Relaxed crystal structures

NaFe5O8 (R-3m), relaxed in r2SCAN+U:
{"group": "R-3m", "cell": {"a": 5.955, "c": 14.721}, "sites": [["Na", "3a", 0, 0, 0], ["Fe", "6c", 0, 0, 0.3808], ["Fe", "9d", 0.5, 0, 0.5], ["O", "6c", 0, 0, 0.2468], ["O", "18h", 0.164, 0.836, 0.0942]]}

Li7Fe6O13 (P1), relaxed in HSE06:
{"group": "P1", "cell": {"a": 6.457, "b": 6.563, "c": 6.633, "alpha": 108.05, "beta": 106.71, "gamma": 107.68}, "sites": [["Li", "1a", 0, 0, 0], ["Li", "1a", 0.0682, 0.725, 0.197], ["Li", "1a", 0.2802, 0.8035, 0.9361], ["Li", "1a", 0.4498, 0.1624, 0.3757], ["Li", "1a", 0.6466, 0.5905, 0.8601], ["Li", "1a", 0.8302, 0.6347, 0.5757], ["Li", "1a", 0.9084, 0.3672, 0.7683], ["Fe", "1a", 0.1544, 0.4253, 0.488], ["Fe", "1a", 0.2163, 0.0929, 0.699], ["Fe", "1a", 0.3599, 0.4918, 0.1384], ["Fe", "1a", 0.5508, 0.8795, 0.6327], ["Fe", "1a", 0.7081, 0.2812, 0.0943], ["Fe", "1a", 0.76, 0.9416, 0.2897], ["O", "1a", 0.0478, 0.3887, 0.1515], ["O", "1a", 0.1139, 0.0805, 0.3833], ["O", "1a", 0.2318, 0.7764, 0.6017], ["O", "1a", 0.2593, 0.4311, 0.8049], ["O", "1a", 0.3497, 0.1676, 0.0379], ["O", "1a", 0.4351, 0.8344, 0.2772], ["O", "1a", 0.4873, 0.5602, 0.5111], ["O", "1a", 0.5692, 0.1845, 0.7369], ["O", "1a", 0.663, 0.936, 0.9799], ["O", "1a", 0.711, 0.6014, 0.1881], ["O", "1a", 0.8061, 0.2929, 0.4128], ["O", "1a", 0.8585, 0.9786, 0.6418], ["O", "1a", 0.9594, 0.6836, 0.8866]]}

Li10Fe9O19 (P-1), relaxed in r2SCAN+U:
{"group": "P-1", "cell": {"a": 6.592, "b": 6.577, "c": 8.773, "alpha": 86.08, "beta": 72.55, "gamma": 107.62}, "sites": [["Li", "2i", 0.9083, 0.0369, 0.2527], ["Li", "2i", 0.4333, 0.3646, 0.6636], ["Li", "2i", 0.967, 0.6996, 0.0836], ["Li", "2i", 0.8167, 0.7952, 0.5483], ["Li", "2i", 0.668, 0.8875, 0.0363], ["Fe", "2i", 0.7699, 0.1454, 0.7211], ["Fe", "2i", 0.6234, 0.2619, 0.1717], ["Fe", "2i", 0.2779, 0.4568, 0.1356], ["Fe", "2i", 0.1436, 0.5726, 0.6012], ["Fe", "1f", 0.5, 0, 0.5], ["O", "1a", 0, 0, 0], ["O", "2i", 0.8271, 0.113, 0.4831], ["O", "2i", 0.6901, 0.2291, 0.9401], ["O", "2i", 0.5389, 0.3096, 0.4133], ["O", "2i", 0.3785, 0.4418, 0.8968], ["O", "2i", 0.2015, 0.5285, 0.365], ["O", "2i", 0.0546, 0.6434, 0.8332], ["O", "2i", 0.9033, 0.7301, 0.3206], ["O", "2i", 0.7268, 0.84, 0.7941], ["O", "2i", 0.5676, 0.9539, 0.2647]]}

Na7Fe6O13 (R-3), relaxed in r2SCAN+U:
{"group": "R-3", "cell": {"a": 11.499, "c": 7.612}, "sites": [["Na", "3b", 0, 0, 0.5], ["Na", "18f", 0.1802, 0.1205, 0.1724], ["Fe", "18f", 0.0865, 0.3601, 0.1913], ["O", "3a", 0, 0, 0], ["O", "18f", 0.0623, 0.2086, 0.3641], ["O", "18f", 0.3018, 0.0489, 0.0136]]}

Li10Fe9O19 (P-1), relaxed in r2SCAN+U:
{"group": "P-1", "cell": {"a": 5.114, "b": 6.483, "c": 10.643, "alpha": 93.03, "beta": 95.29, "gamma": 76.05}, "sites": [["Li", "2i", 0.0864, 0.2818, 0.0585], ["Li", "2i", 0.2586, 0.8804, 0.1464], ["Li", "2i", 0.7252, 0.5954, 0.4723], ["Li", "2i", 0.8619, 0.1939, 0.5752], ["Li", "2i", 0.3479, 0.9177, 0.9057], ["Fe", "2i", 0.4055, 0.457, 0.2681], ["Fe", "2i", 0.5614, 0.0137, 0.3698], ["Fe", "2i", 0.0107, 0.7741, 0.6828], ["Fe", "2i", 0.1618, 0.3263, 0.7986], ["Fe", "1e", 0.5, 0.5, 0], ["O", "1a", 0, 0, 0], ["O", "2i", 0.1773, 0.582, 0.1113], ["O", "2i", 0.3194, 0.1635, 0.2233], ["O", "2i", 0.5059, 0.7314, 0.3134], ["O", "2i", 0.6519, 0.3053, 0.4107], ["O", "2i", 0.7732, 0.8999, 0.5314], ["O", "2i", 0.9342, 0.4798, 0.6434], ["O", "2i", 0.1097, 0.0482, 0.7319], ["O", "2i", 0.2663, 0.6194, 0.8389], ["O", "2i", 0.398, 0.2285, 0.9488]]}

Li10Fe9O19 (C2/m), relaxed in r2SCAN+U:
{"group": "C2/m", "cell": {"a": 9.627, "b": 4.044, "c": 17.777, "beta": 102.28}, "sites": [["Fe", "2a", 0, 0, 0], ["Li", "4i", 0.3221, 0, 0.0447], ["Li", "4i", 0.6231, 0, 0.1044], ["Fe", "4i", 0.9505, 0, 0.1573], ["Fe", "4i", 0.267, 0, 0.2089], ["Li", "4i", 0.5818, 0, 0.2624], ["Li", "4i", 0.8962, 0, 0.3153], ["Fe", "4i", 0.2119, 0, 0.3676], ["Fe", "4i", 0.5272, 0, 0.4209], ["Li", "4i", 0.8419, 0, 0.4737], ["O", "2b", 0, 0.5, 0], ["O", "4i", 0.8455, 0, 0.0469], ["O", "4i", 0.1223, 0, 0.1076], ["O", "4i", 0.4387, 0, 0.1619], ["O", "4i", 0.7786, 0, 0.2049], ["O", "4i", 0.0952, 0, 0.2581], ["O", "4i", 0.3833, 0, 0.3191], ["O", "4i", 0.6985, 0, 0.3717], ["O", "4i", 0.0406, 0, 0.4169], ["O", "4i", 0.3556, 0, 0.4697]]}

Li10Fe9O19 (P-1), relaxed in r2SCAN+U:
{"group": "P-1", "cell": {"a": 5.168, "b": 7.779, "c": 8.638, "alpha": 101.41, "beta": 93.79, "gamma": 92.91}, "sites": [["Fe", "1a", 0, 0, 0], ["Fe", "2i", 0.2592, 0.0524, 0.5776], ["Fe", "2i", 0.5259, 0.109, 0.1642], ["Fe", "2i", 0.1074, 0.4231, 0.6339], ["Fe", "2i", 0.3695, 0.4736, 0.1994], ["Li", "2i", 0.8021, 0.1581, 0.7431], ["Li", "2i", 0.0465, 0.2133, 0.3151], ["Li", "2i", 0.3149, 0.2653, 0.895], ["Li", "2i", 0.5929, 0.3116, 0.4773], ["Li", "2i", 0.8403, 0.3689, 0.0472], ["O", "2i", 0.1507, 0.0204, 0.7915], ["O", "2i", 0.4172, 0.0679, 0.3727], ["O", "2i", 0.6761, 0.1177, 0.9526], ["O", "2i", 0.941, 0.1746, 0.5281], ["O", "2i", 0.2016, 0.2305, 0.1093], ["O", "2i", 0.4175, 0.3031, 0.6774], ["O", "2i", 0.6832, 0.3474, 0.2626], ["O", "2i", 0.9521, 0.407, 0.8253], ["O", "2i", 0.2009, 0.4583, 0.4225], ["O", "1e", 0.5, 0.5, 0]]}
